Relaxed structures from a DFT study of Mn on Ni's site at the antiphase boundary on (112) in NiAl (Pm-3m)

They can include metastable forms and reference structures, such as a clean host or a free molecule. Learned potentials proposed many of the starting structures, and made any amorphous part.

A guest at one site (Al84MnNi83, net moment 3.7 μB), relaxed in r2SCAN:
168
Lattice="8.1003 0 0 0 9.9208 0 -2.0251 -2.4997 24.6949" pbc="T T T"
Al 2.025 0.774 0.511
Al 6.076 0.834 0.509
Mn 2.025 3.318 0.508
Ni 6.075 3.318 0.514
Al 6.075 5.801 0.509
Al 2.025 5.862 0.508
Ni 2.025 8.279 0.514
Ni 6.075 8.278 0.513
Ni 0.024 1.69 1.667
Ni 4.027 1.689 1.668
Al -0.053 4.17 1.716
Al 4.104 4.17 1.716
Ni -0.007 6.64 1.689
Ni 4.058 6.64 1.689
Al -0.004 9.112 1.683
Al 4.054 9.111 1.683
Ni 6.076 0.032 2.844
Ni 2.026 4.949 2.824
Ni 2.026 0 2.867
Al 2.026 2.469 2.918
Al 6.076 2.495 2.856
Ni 6.076 4.995 2.877
Al 2.026 7.45 2.857
Al 6.076 7.467 2.856
Al -0.002 0.841 4.027
Al 4.053 0.841 4.027
Ni -0.006 3.321 4.037
Ni 4.058 3.321 4.037
Al 0.006 5.807 4.031
Al 4.045 5.807 4.031
Ni 0.004 8.281 4.02
Ni 4.047 8.282 4.02
Ni 2.026 1.666 5.218
Ni 6.076 1.677 5.197
Al 2.026 4.154 5.195
Al 6.076 4.159 5.2
Ni 2.026 6.626 5.193
Ni 6.076 6.64 5.194
Al 2.026 9.11 5.197
Al 6.076 9.119 5.187
Ni 0.002 0.024 6.367
Ni 4.049 0.024 6.368
Al -0.001 2.497 6.377
Al 4.052 2.498 6.377
Ni 0.004 4.986 6.368
Ni 4.047 4.987 6.368
Al 0.001 7.46 6.369
Al 4.05 7.46 6.369
Al 2.025 0.849 7.541
Al 6.075 0.853 7.532
Ni 2.025 3.334 7.52
Ni 6.076 3.338 7.517
Al 2.025 5.813 7.534
Al 6.075 5.815 7.53
Ni 2.025 8.294 7.521
Ni 6.076 8.298 7.511
Al 0 -0.837 8.708
Al 4.051 -0.836 8.709
Ni -0.001 1.655 8.742
Ni 4.051 1.654 8.742
Al 0 4.124 8.708
Al 4.051 4.124 8.709
Ni 0.001 6.616 8.736
Ni 4.049 6.616 8.737
Ni 2.025 0.053 9.826
Ni 6.075 0.055 9.82
Al 2.026 2.566 9.847
Al 6.075 2.568 9.846
Ni 2.025 5.012 9.82
Ni 6.075 5.015 9.816
Al 2.025 7.525 9.846
Al 6.076 7.527 9.842
Al -0.002 0.671 10.995
Al 4.052 0.672 10.996
Al -0.001 5.633 10.992
Al 4.051 5.633 10.992
Ni 0.001 3.139 11.112
Ni 4.05 3.141 11.113
Ni -0.001 8.101 11.11
Ni 4.051 8.102 11.111
Ni 2.025 -0.658 12.273
Ni 6.075 -0.656 12.27
Ni 2.025 4.304 12.27
Ni 6.075 4.306 12.266
Al 2.024 1.811 12.386
Al 6.076 1.813 12.387
Al 2.025 6.772 12.387
Al 6.075 6.773 12.385
Al -0.001 -0.082 13.536
Al 4.05 -0.084 13.537
Al -0.001 4.879 13.533
Al 4.05 4.877 13.533
Ni 0 2.431 13.563
Ni 4.049 2.427 13.561
Ni 0 7.391 13.56
Ni 4.05 7.39 13.562
Ni 2.025 0.829 14.642
Ni 6.075 0.829 14.642
Ni 2.025 5.788 14.641
Ni 6.075 5.789 14.641
Al 2.026 3.321 14.67
Al 6.074 3.321 14.669
Al 2.025 8.28 14.673
Al 6.075 8.281 14.672
Al 0 1.63 15.846
Al 4.05 1.629 15.847
Al 0 6.591 15.845
Al 4.05 6.59 15.849
Ni 0 -0.852 15.864
Ni 4.05 -0.854 15.865
Ni 0 4.108 15.858
Ni 4.05 4.107 15.862
Al 2.025 -0.017 17.008
Al 6.074 -0.016 17.008
Ni 2.025 2.458 17.007
Ni 6.074 2.459 17.007
Al 2.026 4.945 17.007
Al 6.074 4.945 17.007
Ni 2.023 7.417 17.013
Ni 6.076 7.417 17.012
Al 0 -1.673 18.185
Al 4.05 -1.675 18.188
Ni 0 0.809 18.177
Ni 4.05 0.806 18.18
Al 0 3.291 18.177
Al 4.05 3.288 18.187
Ni 0 5.77 18.175
Ni 4.049 5.766 18.186
Al 2.026 1.641 19.345
Al 6.074 1.641 19.345
Ni 2.021 -0.838 19.355
Ni 6.079 -0.839 19.355
Ni 2.024 4.124 19.355
Ni 6.076 4.124 19.355
Al 2.024 6.599 19.352
Al 6.076 6.599 19.352
Al -0.001 -0.013 20.518
Al 4.05 -0.018 20.513
Ni 0 2.475 20.498
Ni 4.05 2.463 20.52
Al 4.05 4.943 20.526
Al 0 4.952 20.516
Ni 0 7.436 20.525
Ni 4.05 7.421 20.522
Al 2.019 -1.673 21.686
Al 6.081 -1.673 21.687
Ni 2.032 0.81 21.675
Ni 6.067 0.811 21.675
Al 2.028 3.293 21.691
Al 6.072 3.293 21.69
Ni 2.021 5.771 21.692
Ni 6.079 5.77 21.691
Ni 4.05 -0.863 22.836
Al 0 1.666 22.794
Ni 0 4.133 22.847
Ni 0 -0.814 22.89
Al 4.05 1.638 22.86
Ni 4.05 4.101 22.87
Al 0 6.603 22.86
Al 4.05 6.586 22.859
Al 2.08 -0.037 24
Al 6.02 -0.038 23.999
Ni 2.001 2.443 24.048
Ni 6.1 2.443 24.047
Al 2.029 4.943 24.032
Al 6.071 4.943 24.032
Ni 2.033 7.413 24.026
Ni 6.068 7.413 24.026

A guest at one site (Al84MnNi83, net moment 4 μB), relaxed in r2SCAN:
168
Lattice="8.1003 0 0 0 9.9208 0 -2.0251 -2.4997 24.6949" pbc="T T T"
Al 2.025 0.834 0.506
Al 6.075 0.833 0.507
Ni 2.025 3.315 0.51
Ni 6.075 3.313 0.509
Al 2.026 5.794 0.505
Al 6.075 5.794 0.506
Ni 2.025 8.274 0.509
Ni 6.075 8.273 0.509
Ni 0 1.658 1.674
Ni 4.05 1.652 1.677
Al 0 4.137 1.673
Al 4.05 4.134 1.676
Ni 0 6.617 1.672
Ni 4.05 6.614 1.675
Al 0 9.098 1.672
Al 4.05 9.094 1.676
Ni 2.025 -0.001 2.844
Ni 6.076 -0.002 2.844
Al 2.026 2.478 2.842
Al 6.075 2.478 2.842
Ni 2.026 4.96 2.841
Ni 6.074 4.96 2.842
Al 2.026 7.439 2.841
Al 6.075 7.439 2.842
Al 0 0.824 4.007
Al 4.05 0.818 4.015
Ni 0 3.301 4.002
Ni 4.05 3.294 4.009
Al 0 5.786 4.004
Al 4.051 5.779 4.013
Ni 0 8.265 4.001
Ni 4.05 8.254 4.012
Ni 2.023 1.649 5.18
Ni 6.078 1.649 5.181
Al 2.027 4.13 5.172
Al 6.074 4.13 5.173
Ni 2.026 6.609 5.179
Ni 6.075 6.609 5.18
Al 2.027 9.089 5.175
Al 6.074 9.089 5.175
Ni 0 0.004 6.338
Ni 0.001 4.965 6.327
Al 0 7.438 6.34
Ni 4.05 -0.013 6.354
Al 0 2.474 6.35
Al 4.051 2.465 6.353
Ni 4.051 4.952 6.354
Al 4.05 7.425 6.361
Al 2.02 0.817 7.513
Al 6.08 0.816 7.513
Ni 2.027 3.305 7.492
Ni 6.074 3.305 7.492
Al 2.028 5.782 7.518
Al 6.072 5.781 7.519
Ni 2.02 8.262 7.498
Ni 6.08 8.26 7.498
Al 0.001 4.131 8.643
Al 0 -0.846 8.68
Ni 4.05 1.6 8.712
Ni 0 1.655 8.74
Al 4.051 4.09 8.694
Ni 0.001 6.621 8.687
Ni 4.05 6.566 8.742
Al 4.05 9.039 8.693
Ni 2.015 0.01 9.81
Ni 6.085 0.007 9.809
Al 2.071 2.504 9.805
Al 6.029 2.501 9.803
Ni 1.992 4.959 9.823
Ni 6.11 4.956 9.824
Al 2.026 7.493 9.833
Al 6.075 7.491 9.833
Al 4.05 0.61 10.974
Al -0.002 0.658 10.993
Al 4.051 5.579 10.983
Al 0 5.79 10.969
Ni 4.051 3.091 11.118
Ni 4.051 8.046 11.108
Ni 0 8.164 11.089
Mn -0.002 3.275 11.19
Ni 2.049 -0.665 12.287
Ni 6.051 -0.664 12.287
Ni 2.044 4.303 12.288
Ni 6.056 4.303 12.291
Al 2.072 1.793 12.398
Al 6.028 1.794 12.399
Al 2.057 6.781 12.403
Al 6.044 6.781 12.403
Al 0 -0.061 13.536
Ni 0 2.443 13.538
Al 0 4.927 13.538
Ni 0 7.417 13.539
Al 4.05 -0.033 13.56
Ni 4.05 2.486 13.605
Al 4.05 4.928 13.57
Ni 4.05 7.448 13.594
Ni 2.018 0.851 14.663
Ni 6.082 0.851 14.663
Al 2.016 3.346 14.685
Al 6.084 3.346 14.685
Ni 2.024 5.819 14.661
Ni 6.076 5.819 14.661
Al 2.019 8.306 14.688
Al 6.081 8.306 14.688
Ni 0 -0.816 15.872
Ni 4.05 -0.828 15.883
Al 0 1.662 15.862
Al 4.05 1.654 15.869
Ni 0 4.142 15.878
Ni 4.049 4.129 15.886
Al 0 6.624 15.852
Al 4.05 6.617 15.87
Al 2.024 0.01 17.025
Al 6.076 0.01 17.025
Ni 2.023 2.485 17.028
Ni 6.077 2.485 17.027
Al 2.022 4.971 17.023
Al 6.077 4.971 17.022
Ni 2.023 7.445 17.026
Ni 6.077 7.446 17.026
Al 4.05 -1.654 18.202
Al 0 -1.647 18.197
Ni 0 0.833 18.196
Ni 4.05 0.827 18.196
Al 0 3.313 18.2
Al 4.05 3.307 18.204
Ni 0 5.796 18.196
Ni 4.05 5.783 18.195
Ni 2.025 -0.82 19.368
Ni 6.074 -0.82 19.368
Al 2.024 1.658 19.365
Al 6.076 1.658 19.364
Ni 2.026 4.142 19.369
Ni 6.075 4.143 19.368
Al 2.026 6.618 19.363
Al 6.074 6.619 19.363
Al 0 0.002 20.533
Al 4.05 0 20.534
Ni 0 2.483 20.53
Ni 4.05 2.479 20.533
Al 0 4.963 20.532
Al 4.05 4.961 20.534
Ni 0 7.441 20.527
Ni 4.05 7.44 20.532
Al 2.024 -1.656 21.701
Al 6.076 -1.656 21.7
Ni 2.025 0.824 21.701
Ni 6.075 0.825 21.701
Al 2.024 3.304 21.701
Al 6.076 3.305 21.7
Ni 2.026 5.786 21.7
Ni 6.074 5.786 21.699
Ni 0 -0.834 22.864
Ni 4.05 -0.834 22.866
Al 0 1.647 22.868
Al 4.05 1.646 22.869
Ni 0 4.127 22.864
Ni 4.05 4.125 22.865
Al 0 6.607 22.867
Al 4.05 6.607 22.869
Al 2.024 -0.011 24.036
Al 6.076 -0.01 24.034
Ni 2.025 2.469 24.036
Ni 6.075 2.471 24.035
Al 2.025 4.95 24.035
Al 6.076 4.951 24.033
Ni 2.025 7.43 24.036
Ni 6.075 7.431 24.035

A guest at one site (Al84MnNi83, net moment 3.8 μB), relaxed in r2SCAN:
168
Lattice="8.1003 0 0 0 9.9208 0 -2.0251 -2.4997 24.6949" pbc="T T T"
Al 2.025 0.83 0.505
Al 6.076 0.829 0.506
Ni 2.025 3.311 0.508
Ni 6.075 3.309 0.508
Al 2.026 5.791 0.504
Al 6.075 5.79 0.506
Ni 2.025 8.272 0.507
Ni 6.075 8.27 0.508
Ni 0 1.652 1.672
Ni 4.051 1.652 1.671
Al 0 4.132 1.674
Al 4.051 4.132 1.674
Ni 0 6.611 1.673
Ni 4.05 6.611 1.674
Al 0 9.092 1.672
Al 4.051 9.092 1.672
Ni 2.025 -0.005 2.84
Ni 6.076 -0.007 2.843
Al 2.025 2.475 2.838
Al 6.076 2.473 2.843
Ni 2.025 4.957 2.843
Ni 6.075 4.954 2.845
Al 2.025 7.434 2.838
Al 6.076 7.433 2.84
Al 0 0.817 4.008
Al 4.051 0.817 4.008
Ni 0.001 3.293 4.006
Ni 4.05 3.293 4.006
Al -0.001 5.775 4.011
Al 4.051 5.775 4.011
Ni 0.002 8.252 4.001
Ni 4.049 8.252 4
Ni 2.026 1.648 5.173
Ni 6.076 1.643 5.185
Al 2.025 4.124 5.174
Al 6.076 4.122 5.177
Ni 2.025 6.608 5.178
Ni 6.075 6.606 5.18
Al 2.025 9.085 5.169
Al 6.076 9.084 5.17
Ni 0.001 -0.012 6.337
Ni 4.05 -0.012 6.336
Ni 0.002 4.943 6.345
Ni 4.048 4.945 6.345
Al 0.002 7.421 6.345
Al 4.048 7.422 6.345
Al 0 2.463 6.359
Al 4.051 2.463 6.358
Al 2.026 0.828 7.489
Al 6.075 0.82 7.511
Ni 2.026 3.303 7.502
Ni 6.076 3.29 7.508
Al 2.025 5.774 7.504
Al 6.075 5.769 7.507
Ni 2.025 8.277 7.506
Ni 6.075 8.252 7.489
Al -0.004 4.091 8.694
Al 4.055 4.092 8.694
Ni -0.01 6.57 8.705
Ni 4.06 6.572 8.704
Al -0.024 9.037 8.669
Al 4.073 9.039 8.669
Ni 0.029 1.607 8.751
Ni 4.023 1.609 8.75
Ni 6.074 -0.028 9.762
Al 6.076 2.519 9.835
Ni 2.026 4.988 9.809
Ni 6.075 4.967 9.8
Al 2.025 7.403 9.796
Al 6.075 7.47 9.829
Al 2.027 2.606 9.852
Mn 2.024 0.009 9.968
Al -0.136 0.696 11.038
Al 4.185 0.699 11.037
Al -0.012 5.638 10.983
Al 4.062 5.64 10.983
Ni -0.019 3.151 11.113
Ni 4.072 3.155 11.114
Ni 0.032 8.132 11.069
Ni 4.018 8.134 11.068
Ni 2.024 -0.662 12.335
Ni 6.075 -0.609 12.28
Ni 2.025 4.307 12.274
Ni 6.076 4.368 12.273
Al 2.025 1.802 12.371
Al 6.075 1.899 12.444
Al 2.025 6.786 12.384
Al 6.076 6.822 12.396
Al 0.002 4.914 13.54
Al 4.048 4.913 13.539
Al -0.003 -0.041 13.571
Al 4.052 -0.042 13.57
Ni 0.014 2.466 13.582
Ni 4.036 2.465 13.582
Ni 0.005 7.436 13.555
Ni 4.045 7.434 13.554
Ni 2.025 5.817 14.646
Ni 6.075 5.827 14.647
Ni 2.025 0.86 14.667
Ni 6.074 0.864 14.672
Al 2.025 3.348 14.678
Al 6.075 3.362 14.695
Al 2.025 8.301 14.702
Al 6.075 8.312 14.686
Ni -0.001 -0.821 15.887
Ni 4.051 -0.821 15.887
Al 0.001 1.664 15.868
Al 4.049 1.664 15.868
Ni 0.001 4.141 15.873
Ni 4.048 4.141 15.873
Al 0 6.624 15.852
Al 4.05 6.624 15.851
Al 2.025 0.011 17.028
Al 6.075 0.011 17.028
Ni 2.025 2.486 17.026
Ni 6.075 2.487 17.031
Al 2.025 4.973 17.017
Al 6.075 4.975 17.017
Ni 2.025 7.444 17.027
Ni 6.075 7.446 17.024
Al 0 -1.651 18.202
Al 4.05 -1.651 18.202
Ni -0.001 0.832 18.198
Ni 4.05 0.832 18.199
Al 0 3.313 18.198
Al 4.049 3.313 18.198
Ni 0 5.79 18.188
Ni 4.049 5.791 18.187
Ni 2.025 -0.815 19.372
Ni 6.075 -0.817 19.371
Al 2.025 1.66 19.364
Al 6.075 1.66 19.365
Ni 2.025 4.143 19.365
Ni 6.075 4.145 19.365
Al 2.025 6.62 19.362
Al 6.075 6.62 19.361
Al 0 0.002 20.534
Al 4.05 0.002 20.534
Ni 0 2.483 20.529
Ni 4.05 2.482 20.53
Al 0 4.963 20.53
Al 4.05 4.963 20.53
Ni -0.001 7.442 20.532
Ni 4.05 7.442 20.532
Al 2.025 -1.656 21.7
Al 6.075 -1.656 21.7
Ni 2.025 0.825 21.701
Ni 6.075 0.825 21.701
Al 2.025 3.305 21.698
Al 6.075 3.305 21.698
Ni 2.025 5.786 21.699
Ni 6.075 5.785 21.698
Ni 0 -0.835 22.865
Ni 4.051 -0.836 22.866
Al 0 1.646 22.867
Al 4.05 1.646 22.867
Ni 0 4.125 22.862
Ni 4.05 4.125 22.863
Al 0 6.605 22.867
Al 4.05 6.605 22.868
Al 2.025 -0.012 24.034
Al 6.075 -0.012 24.034
Ni 2.025 2.467 24.033
Ni 6.075 2.468 24.034
Al 2.025 4.948 24.033
Al 6.075 4.948 24.033
Ni 2.025 7.429 24.033
Ni 6.076 7.429 24.033

A guest at one site (Al84MnNi83, net moment 3.9 μB), relaxed in r2SCAN:
168
Lattice="8.1003 0 0 0 9.9208 0 -2.0251 -2.4997 24.6949" pbc="T T T"
Al 2.025 0.838 0.505
Al 6.075 0.839 0.504
Ni 2.026 3.32 0.504
Ni 6.074 3.321 0.504
Al 2.026 5.8 0.505
Al 6.074 5.8 0.504
Ni 2.023 8.279 0.51
Ni 6.076 8.28 0.51
Ni 0 1.667 1.672
Ni 4.05 1.666 1.672
Al 0 4.149 1.666
Al 4.05 4.148 1.673
Ni 0 6.627 1.669
Ni 4.05 6.628 1.681
Al 0 9.106 1.674
Al 4.05 9.107 1.675
Ni 2.021 0.015 2.844
Ni 6.08 0.014 2.845
Al 2.027 2.496 2.836
Al 6.074 2.496 2.835
Ni 2.024 4.977 2.844
Ni 6.077 4.976 2.844
Al 2.024 7.455 2.844
Al 6.077 7.455 2.844
Al 0 0.843 4.015
Al 4.05 0.841 4.002
Ni 0 3.324 3.99
Ni 4.05 3.32 4.006
Al 0 5.808 4.009
Al 4.05 5.802 4.017
Ni 0 8.289 4.018
Ni 4.05 8.276 4.01
Ni 2.033 1.677 5.165
Ni 6.068 1.677 5.165
Al 2.027 4.159 5.18
Al 6.074 4.158 5.18
Ni 2.02 6.637 5.184
Ni 6.081 6.636 5.185
Al 2.019 9.113 5.176
Al 6.083 9.113 5.177
Ni 4.051 0.009 6.32
Al 0 2.527 6.305
Ni 0 5.005 6.343
Ni 0 0.054 6.399
Al 4.05 2.507 6.354
Ni 4.051 4.977 6.36
Al 0.001 7.468 6.366
Al 4.051 7.455 6.358
Al 2.084 0.844 7.483
Al 6.016 0.844 7.483
Ni 2.006 3.32 7.526
Ni 6.095 3.32 7.527
Al 2.027 5.823 7.52
Al 6.073 5.823 7.52
Ni 2.033 8.296 7.508
Ni 6.069 8.296 7.509
Al 4.051 -0.814 8.702
Ni 4.05 1.69 8.738
Al 0 4.192 8.693
Al 4.05 4.16 8.695
Ni 4.05 6.644 8.736
Al 0.001 9.031 8.722
Mn 0 1.657 8.761
Ni 0 6.622 8.757
Ni 2.008 0.126 9.792
Ni 6.093 0.125 9.791
Ni 2.033 5.078 9.815
Ni 6.066 5.078 9.816
Al 2.091 2.645 9.89
Al 6.01 2.645 9.89
Al 2.034 7.568 9.857
Al 6.067 7.568 9.857
Al 4.051 0.682 10.988
Al 0 5.569 11.01
Al 4.049 5.65 10.997
Al 0 0.564 11.07
Ni 0.001 3.053 11.073
Ni 0.001 8.009 11.144
Ni 4.05 8.121 11.12
Ni 4.051 3.157 11.176
Ni 2.006 -0.675 12.259
Ni 6.095 -0.676 12.259
Ni 1.995 4.281 12.261
Ni 6.106 4.28 12.26
Al 2.02 1.789 12.396
Al 6.081 1.789 12.396
Al 6.091 6.749 12.387
Al 2.008 6.75 12.387
Al 4.05 -0.105 13.525
Al 4.05 4.851 13.521
Al 0 -0.085 13.583
Ni 0 2.436 13.565
Ni 4.05 2.403 13.58
Al 0 4.882 13.56
Ni -0.001 7.399 13.589
Ni 4.05 7.363 13.55
Ni 2.032 5.776 14.647
Ni 6.067 5.776 14.648
Ni 2.034 0.815 14.654
Ni 6.066 0.815 14.654
Al 2.025 3.309 14.677
Al 6.075 3.309 14.678
Al 2.031 8.267 14.678
Al 6.069 8.267 14.678
Al 4.05 6.582 15.849
Ni -0.001 -0.868 15.881
Ni 4.05 -0.861 15.864
Al 0 1.622 15.855
Al 4.05 1.621 15.86
Ni 0 4.096 15.875
Ni 4.05 4.1 15.863
Al 0 6.579 15.86
Al 2.026 -0.024 17.018
Al 6.074 -0.024 17.018
Ni 2.026 2.452 17.021
Ni 6.074 2.451 17.021
Al 2.026 4.937 17.015
Al 6.074 4.937 17.015
Ni 2.027 7.411 17.021
Ni 6.072 7.41 17.02
Al 0 -1.679 18.198
Al 4.05 -1.674 18.193
Ni -0.001 0.801 18.188
Ni 4.05 0.806 18.19
Al 0 3.282 18.196
Al 4.05 3.287 18.192
Ni -0.001 5.76 18.189
Ni 4.05 5.768 18.185
Ni 2.026 -0.838 19.367
Ni 6.074 -0.838 19.366
Al 2.024 1.638 19.358
Al 6.075 1.638 19.359
Ni 2.025 4.123 19.364
Ni 6.075 4.123 19.364
Al 2.025 6.599 19.358
Al 6.075 6.599 19.358
Al -0.001 -0.014 20.528
Al 4.05 -0.012 20.529
Ni 0 2.465 20.528
Ni 4.05 2.469 20.525
Al 0 4.947 20.529
Al 4.049 4.949 20.527
Ni 0 7.426 20.529
Ni 4.05 7.428 20.526
Al 2.025 -1.666 21.698
Al 6.075 -1.666 21.697
Ni 2.024 0.814 21.695
Ni 6.075 0.816 21.699
Al 2.025 3.295 21.696
Al 6.075 3.296 21.695
Ni 2.024 5.776 21.697
Ni 6.075 5.775 21.696
Ni 0 -0.84 22.862
Ni 4.051 -0.839 22.861
Al 0.001 1.641 22.864
Al 4.049 1.642 22.863
Ni 0.001 4.12 22.862
Ni 4.05 4.121 22.86
Al 0 6.601 22.867
Al 4.05 6.602 22.866
Al 2.025 -0.01 24.031
Al 6.075 -0.01 24.032
Ni 2.025 2.47 24.031
Ni 6.075 2.469 24.028
Al 2.025 4.95 24.035
Al 6.075 4.951 24.031
Ni 2.025 7.43 24.034
Ni 6.075 7.431 24.033

A guest at one site (Al84MnNi83, net moment 3.6 μB), relaxed in r2SCAN:
168
Lattice="8.1003 0 0 0 9.9208 0 -2.0251 -2.4997 24.6949" pbc="T T T"
Al 2.021 0.845 0.513
Al 6.079 0.845 0.513
Ni 2.05 3.345 0.503
Ni 6.05 3.346 0.503
Al 1.973 5.825 0.544
Al 6.128 5.825 0.545
Ni 2.017 8.297 0.523
Ni 6.083 8.297 0.523
Ni 0 1.685 1.672
Ni 4.051 1.653 1.696
Al 0 4.149 1.686
Ni 0.001 6.648 1.705
Ni 4.051 6.601 1.654
Al 0 9.122 1.687
Al 4.05 9.104 1.687
Al 4.05 4.123 1.751
Ni 2.029 0.018 2.857
Ni 6.071 0.018 2.857
Al 2.022 2.494 2.856
Al 6.079 2.494 2.856
Ni 2.017 4.978 2.873
Ni 6.084 4.978 2.873
Al 2.031 7.46 2.86
Al 6.071 7.46 2.859
Al 0 0.845 4.022
Al 4.05 0.836 4.032
Ni 0 3.321 4.02
Ni 4.051 3.308 4.043
Al 0 5.806 4.035
Al 4.051 5.801 4.03
Ni 0 8.284 4.018
Ni 4.051 8.269 4.016
Ni 2.027 1.673 5.198
Ni 6.074 1.673 5.198
Al 2.024 4.153 5.197
Al 6.077 4.153 5.197
Ni 2.029 6.635 5.198
Ni 6.072 6.636 5.198
Al 2.026 9.115 5.19
Al 6.075 9.115 5.19
Ni 0.001 0.025 6.359
Ni 4.05 0.022 6.372
Al 0 2.498 6.369
Al 4.05 2.494 6.379
Ni 0 4.986 6.367
Ni 4.05 4.983 6.37
Al 0 7.46 6.368
Al 4.051 7.458 6.371
Al 2.024 0.851 7.532
Al 6.077 0.851 7.532
Ni 2.024 3.334 7.519
Ni 6.077 3.333 7.52
Al 2.025 5.812 7.532
Al 6.076 5.812 7.532
Ni 2.026 8.295 7.514
Ni 6.074 8.296 7.515
Al 0 -0.837 8.704
Al 4.05 -0.839 8.708
Ni 0 1.655 8.737
Ni 4.05 1.653 8.74
Al 0 4.123 8.707
Al 4.05 4.121 8.709
Ni 0 6.615 8.734
Ni 4.05 6.612 8.736
Ni 2.025 0.051 9.819
Ni 6.076 0.052 9.818
Al 2.024 2.563 9.845
Al 6.077 2.564 9.846
Ni 2.025 5.011 9.818
Ni 6.075 5.012 9.818
Al 2.025 7.524 9.842
Al 6.076 7.525 9.843
Al 0 0.671 10.992
Al 4.05 0.669 10.993
Al 0 5.633 10.99
Al 4.05 5.631 10.992
Ni 0.001 3.141 11.111
Ni 4.05 3.138 11.108
Ni 0.001 8.1 11.108
Ni 4.05 8.099 11.107
Ni 2.026 -0.657 12.27
Ni 6.074 -0.659 12.268
Ni 2.026 4.303 12.269
Ni 6.074 4.301 12.266
Al 2.025 1.81 12.385
Al 6.075 1.809 12.387
Al 2.025 6.772 12.383
Al 6.075 6.77 12.385
Al -0.001 -0.083 13.533
Al 4.051 -0.082 13.535
Al -0.001 4.877 13.53
Al 4.051 4.878 13.532
Ni 0 2.429 13.559
Ni 4.05 2.43 13.559
Ni 0 7.39 13.559
Ni 4.051 7.39 13.558
Ni 2.025 0.829 14.64
Ni 6.075 0.827 14.643
Ni 2.025 5.789 14.637
Ni 6.075 5.787 14.64
Al 2.025 3.32 14.668
Al 6.075 3.319 14.67
Al 2.025 8.281 14.668
Al 6.075 8.279 14.672
Al -0.001 1.629 15.845
Al 4.05 1.629 15.845
Al -0.002 6.591 15.845
Al 4.051 6.591 15.845
Ni 0.001 -0.854 15.862
Ni 4.049 -0.854 15.863
Ni -0.002 4.108 15.857
Ni 4.051 4.108 15.857
Al 2.025 -0.016 17.006
Al 6.075 -0.018 17.009
Ni 2.025 2.459 17.006
Ni 6.075 2.455 17.01
Al 2.025 4.947 16.998
Al 6.075 4.944 17.007
Ni 2.025 7.419 17.005
Ni 6.075 7.416 17.017
Al 0 -1.674 18.187
Al 4.049 -1.673 18.187
Ni 0.003 0.806 18.179
Ni 4.046 0.806 18.178
Al -0.002 3.288 18.179
Al 4.051 3.289 18.179
Ni 0.001 5.768 18.179
Ni 4.049 5.768 18.179
Al 2.025 1.641 19.347
Al 6.075 1.635 19.342
Ni 2.025 4.134 19.334
Al 2.025 6.606 19.345
Ni 2.025 -0.827 19.361
Ni 6.075 -0.842 19.358
Ni 6.075 4.121 19.357
Al 6.075 6.596 19.355
Al 0.005 -0.018 20.517
Al 4.044 -0.018 20.517
Ni -0.008 2.464 20.504
Ni 4.058 2.464 20.504
Al -0.003 4.948 20.521
Al 4.053 4.948 20.521
Ni 0.004 7.423 20.52
Ni 4.046 7.424 20.52
Al 2.025 3.319 21.626
Al 2.025 -1.663 21.689
Al 6.075 -1.68 21.689
Ni 2.024 0.84 21.723
Ni 6.075 0.794 21.672
Al 6.075 3.293 21.69
Ni 2.025 5.789 21.681
Ni 6.075 5.757 21.705
Al -0.053 1.616 22.832
Al 4.102 1.617 22.832
Ni -0.008 -0.855 22.854
Ni 4.059 -0.855 22.854
Ni 0.025 4.096 22.874
Ni 4.026 4.096 22.874
Al -0.004 6.596 22.864
Al 4.054 6.596 22.864
Al 2.025 -0.072 24.037
Al 6.075 -0.012 24.036
Mn 2.025 2.471 24.036
Ni 6.075 2.471 24.036
Al 2.025 5.014 24.035
Al 6.075 4.954 24.036
Ni 2.025 7.431 24.036
Ni 6.075 7.431 24.036
